Relaxed structures: Fm-3m Ag(100) on P63mc AlN(10-10)

11 cells of Ag(100) on 6 of AlN(10-10), with [012] along [1-210]; the film is strained by +2.6% and −1.6% in the plane and −0.6% along its normal. The learned potential PET-MAD placed the film on the substrate, for up to three pairs of terminations. DFT then relaxed up to 6 Å on each side of the interface, with the rest of the substrate held and the rest of the film rigid, and the same atoms of each slab alone.

The interface (Ag66Al84N84), relaxed in r2SCAN+rVV10:
234
Lattice="-9.3047 0 0 -3.1016 -9.9436 0 0 0 43.2" pbc="T T F"
N -9.306 -6.856 6.977
N -6.205 -6.856 6.977
N -3.103 -6.856 6.977
N -9.306 -1.884 6.977
N -6.205 -1.884 6.977
N -3.103 -1.884 6.977
Al -9.308 -5.106 7.173
Al -6.206 -5.106 7.173
Al -3.104 -5.106 7.173
Al -9.308 -0.134 7.173
Al -6.206 -0.134 7.173
Al -3.104 -0.134 7.173
Al -10.856 -7.439 7.743
Al -7.755 -7.439 7.743
Al -4.653 -7.439 7.743
Al -7.755 -2.468 7.743
Al -4.653 -2.468 7.743
Al -1.552 -2.468 7.743
N -10.858 -9.339 7.806
N -7.757 -9.339 7.806
N -4.655 -9.339 7.806
N -7.756 -4.367 7.806
N -4.655 -4.367 7.806
N -1.553 -4.367 7.806
N -10.857 -6.879 9.616
N -7.755 -6.879 9.616
N -4.654 -6.879 9.616
N -7.755 -1.907 9.616
N -4.654 -1.907 9.616
N -1.552 -1.907 9.616
Al -10.857 -4.994 9.652
Al -7.755 -4.994 9.652
Al -4.654 -4.994 9.652
Al -7.755 -0.023 9.652
Al -4.653 -0.023 9.652
Al -1.552 -0.023 9.652
N -9.306 -9.357 10.502
N -6.205 -9.357 10.502
N -3.103 -9.357 10.502
Al -9.306 -7.454 10.499
Al -6.204 -7.454 10.499
Al -3.103 -7.454 10.499
N -9.306 -4.386 10.502
N -6.205 -4.386 10.502
N -3.103 -4.386 10.502
Al -9.306 -2.482 10.499
Al -6.204 -2.482 10.499
Al -3.103 -2.482 10.499
N -9.305 -6.878 12.297
N -6.203 -6.878 12.297
N -3.102 -6.878 12.297
Al -9.305 -4.98 12.297
Al -6.203 -4.98 12.297
Al -3.102 -4.98 12.297
N -9.305 -1.906 12.297
N -6.203 -1.906 12.297
N -3.102 -1.906 12.297
Al -9.305 -0.008 12.297
Al -6.203 -0.008 12.297
Al -3.102 -0.008 12.297
N -10.855 -9.364 13.192
N -7.754 -9.364 13.192
N -4.652 -9.364 13.192
Al -10.856 -7.466 13.192
Al -7.754 -7.466 13.192
Al -4.652 -7.466 13.192
N -7.754 -4.392 13.192
N -4.652 -4.392 13.192
N -1.551 -4.392 13.192
Al -7.754 -2.494 13.192
Al -4.652 -2.494 13.192
Al -1.551 -2.494 13.192
N -10.855 -6.878 14.983
N -7.754 -6.878 14.983
N -4.652 -6.878 14.983
Al -10.855 -4.98 14.983
Al -7.754 -4.98 14.983
Al -4.652 -4.98 14.983
N -7.754 -1.906 14.983
N -4.652 -1.906 14.983
N -1.551 -1.906 14.983
Al -7.754 -0.008 14.983
Al -4.652 -0.008 14.983
Al -1.551 -0.008 14.983
N -9.305 -9.364 15.878
N -6.203 -9.364 15.878
N -3.102 -9.364 15.878
Al -9.305 -7.466 15.878
Al -6.203 -7.466 15.878
Al -3.102 -7.466 15.878
N -9.305 -4.392 15.878
N -6.203 -4.392 15.878
N -3.102 -4.392 15.878
Al -9.305 -2.494 15.878
Al -6.203 -2.494 15.878
Al -3.102 -2.494 15.878
N -9.305 -6.878 17.669
N -6.203 -6.878 17.669
N -3.102 -6.878 17.669
Al -9.305 -4.98 17.669
Al -6.203 -4.98 17.669
Al -3.102 -4.98 17.669
N -9.305 -1.906 17.669
N -6.203 -1.906 17.669
N -3.102 -1.906 17.669
Al -9.305 -0.008 17.669
Al -6.203 -0.008 17.669
Al -3.102 -0.008 17.669
N -10.855 -9.364 18.564
N -7.754 -9.364 18.564
N -4.652 -9.364 18.564
Al -10.856 -7.466 18.564
Al -7.754 -7.466 18.564
Al -4.652 -7.466 18.564
N -7.754 -4.392 18.564
N -4.652 -4.392 18.564
N -1.551 -4.392 18.564
Al -7.754 -2.494 18.564
Al -4.652 -2.494 18.564
Al -1.551 -2.494 18.564
N -10.854 -6.88 20.363
N -7.75 -6.88 20.359
N -4.649 -6.88 20.36
Al -10.85 -4.982 20.363
Al -7.743 -4.982 20.361
Al -4.642 -4.981 20.364
N -7.754 -1.905 20.351
N -4.653 -1.907 20.356
N -1.55 -1.905 20.352
Al -7.76 -0.003 20.363
Al -4.66 -0.005 20.364
Al -1.557 -0.003 20.362
N -6.212 -9.364 21.248
N -3.11 -9.364 21.248
Al -9.301 -7.479 21.242
Al -6.199 -7.475 21.246
N -9.295 -4.395 21.242
Al -9.302 -2.504 21.228
Al -6.207 -2.507 21.23
Al -3.098 -2.508 21.227
N -9.312 -9.366 21.252
Al -3.102 -7.473 21.252
N -6.191 -4.399 21.251
N -3.091 -4.397 21.256
N -9.283 -6.872 23.048
N -9.303 -1.89 23.029
N -6.222 -1.878 23.025
N -3.089 -1.891 23.023
Al -9.337 -9.931 23.085
Al -3.118 -9.941 23.072
N -6.195 -6.872 23.058
N -3.108 -6.853 23.063
Al -9.273 -4.976 23.06
Al -6.169 -4.973 23.085
Al -3.087 -4.96 23.097
Al -3.117 -0.001 23.069
Al -7.757 -2.546 23.839
Al -4.659 -2.502 23.806
Al -1.544 -2.547 23.826
N -7.778 -9.389 23.913
N -4.673 -9.354 23.875
N -10.889 -9.311 23.874
Al -10.848 -7.483 23.879
Al -7.739 -7.542 23.888
Al -4.652 -7.525 23.912
N -7.725 -4.366 23.852
N -1.511 -4.382 23.893
N -4.629 -4.323 23.883
Ag -10.205 -5.505 25.948
Ag -4.947 -0.829 25.992
Ag -2.007 -0.035 26.037
Ag -11.572 -9.1 26.1
Ag -7.346 -4.646 26.064
Ag -4.27 -3.728 26.134
Ag -3.483 -6.492 26.207
Ag -8.923 -8.014 26.27
Ag -6.187 -7.239 26.257
Ag -7.823 -1.852 26.346
Ag -1.305 -2.729 26.378
Ag -3.248 -1.818 28.099
Ag -7.11 -9.083 28.201
Ag -4.323 -8.208 28.213
Ag -10.835 -7.251 28.189
Ag -8.018 -6.327 28.243
Ag -5.229 -5.45 28.212
Ag -2.421 -4.571 28.22
Ag -5.969 -2.748 28.153
Ag -0.355 -0.895 28.244
Ag -6.783 -0.017 28.229
Ag -8.838 -3.683 28.281
Ag -11.78 -9.064 30.248
Ag -4.188 -3.637 30.243
Ag -1.386 -2.741 30.233
Ag -7.83 -1.837 30.247
Ag -2.221 -0.053 30.241
Ag -8.971 -8.163 30.253
Ag -6.159 -7.273 30.256
Ag -3.359 -6.371 30.255
Ag -9.857 -5.47 30.262
Ag -6.995 -4.546 30.258
Ag -5.013 -0.949 30.253
Ag -7.147 -9.075 32.298
Ag -4.327 -8.171 32.298
Ag -10.813 -7.267 32.298
Ag -7.993 -6.363 32.298
Ag -5.173 -5.459 32.298
Ag -2.354 -4.555 32.298
Ag -8.839 -3.651 32.298
Ag -6.019 -2.747 32.298
Ag -3.2 -1.843 32.298
Ag -0.38 -0.939 32.298
Ag -6.865 -0.035 32.298
Ag -11.802 -9.077 34.333
Ag -8.982 -8.173 34.333
Ag -6.162 -7.269 34.333
Ag -3.343 -6.365 34.333
Ag -9.828 -5.461 34.333
Ag -7.008 -4.557 34.333
Ag -4.189 -3.654 34.333
Ag -1.369 -2.75 34.333
Ag -7.854 -1.846 34.333
Ag -5.035 -0.942 34.333
Ag -2.215 -0.038 34.333
Ag -7.151 -9.076 36.325
Ag -4.332 -8.172 36.325
Ag -10.817 -7.268 36.325
Ag -7.997 -6.364 36.325
Ag -5.178 -5.46 36.325
Ag -2.358 -4.556 36.325
Ag -8.843 -3.652 36.325
Ag -6.023 -2.748 36.325
Ag -3.204 -1.844 36.325
Ag -0.384 -0.94 36.325
Ag -6.869 -0.036 36.325

The strained slab of Fm-3m Ag(100) alone (Ag66), relaxed in r2SCAN+rVV10:
66
Lattice="-9.3047 0 0 -3.1016 -9.9436 0 0 0 24" pbc="T T F"
Ag -11.794 -9.11 6.959
Ag -8.974 -8.206 6.959
Ag -6.154 -7.302 6.959
Ag -3.335 -6.398 6.959
Ag -9.82 -5.494 6.959
Ag -7 -4.59 6.959
Ag -4.181 -3.686 6.959
Ag -1.361 -2.782 6.959
Ag -7.846 -1.878 6.959
Ag -5.027 -0.974 6.959
Ag -2.207 -0.07 6.959
Ag -7.139 -9.111 8.951
Ag -4.32 -8.207 8.951
Ag -10.805 -7.303 8.951
Ag -7.985 -6.399 8.951
Ag -5.165 -5.495 8.951
Ag -2.346 -4.591 8.951
Ag -8.831 -3.687 8.951
Ag -6.011 -2.783 8.951
Ag -3.192 -1.88 8.951
Ag -0.372 -0.976 8.951
Ag -6.857 -0.071 8.951
Ag -11.791 -9.112 10.986
Ag -8.971 -8.208 10.986
Ag -6.152 -7.304 10.986
Ag -3.332 -6.4 10.986
Ag -9.817 -5.496 10.986
Ag -6.997 -4.592 10.986
Ag -4.178 -3.688 10.986
Ag -1.358 -2.784 10.986
Ag -7.843 -1.88 10.986
Ag -5.024 -0.976 10.986
Ag -2.204 -0.072 10.986
Ag -7.138 -9.111 13.014
Ag -4.318 -8.207 13.014
Ag -10.803 -7.303 13.014
Ag -7.983 -6.399 13.014
Ag -5.164 -5.495 13.014
Ag -2.344 -4.591 13.014
Ag -8.829 -3.688 13.014
Ag -6.01 -2.784 13.014
Ag -3.19 -1.88 13.014
Ag -0.371 -0.976 13.014
Ag -6.856 -0.072 13.014
Ag -11.792 -9.114 15.049
Ag -8.973 -8.21 15.049
Ag -6.153 -7.306 15.049
Ag -3.333 -6.402 15.049
Ag -9.818 -5.498 15.049
Ag -6.999 -4.594 15.049
Ag -4.179 -3.69 15.049
Ag -1.359 -2.786 15.049
Ag -7.845 -1.882 15.049
Ag -5.025 -0.978 15.049
Ag -2.205 -0.074 15.049
Ag -7.142 -9.112 17.041
Ag -4.322 -8.208 17.041
Ag -10.807 -7.304 17.041
Ag -7.988 -6.4 17.041
Ag -5.168 -5.497 17.041
Ag -2.348 -4.593 17.041
Ag -8.834 -3.689 17.041
Ag -6.014 -2.785 17.041
Ag -3.194 -1.881 17.041
Ag -0.375 -0.977 17.041
Ag -6.86 -0.073 17.041
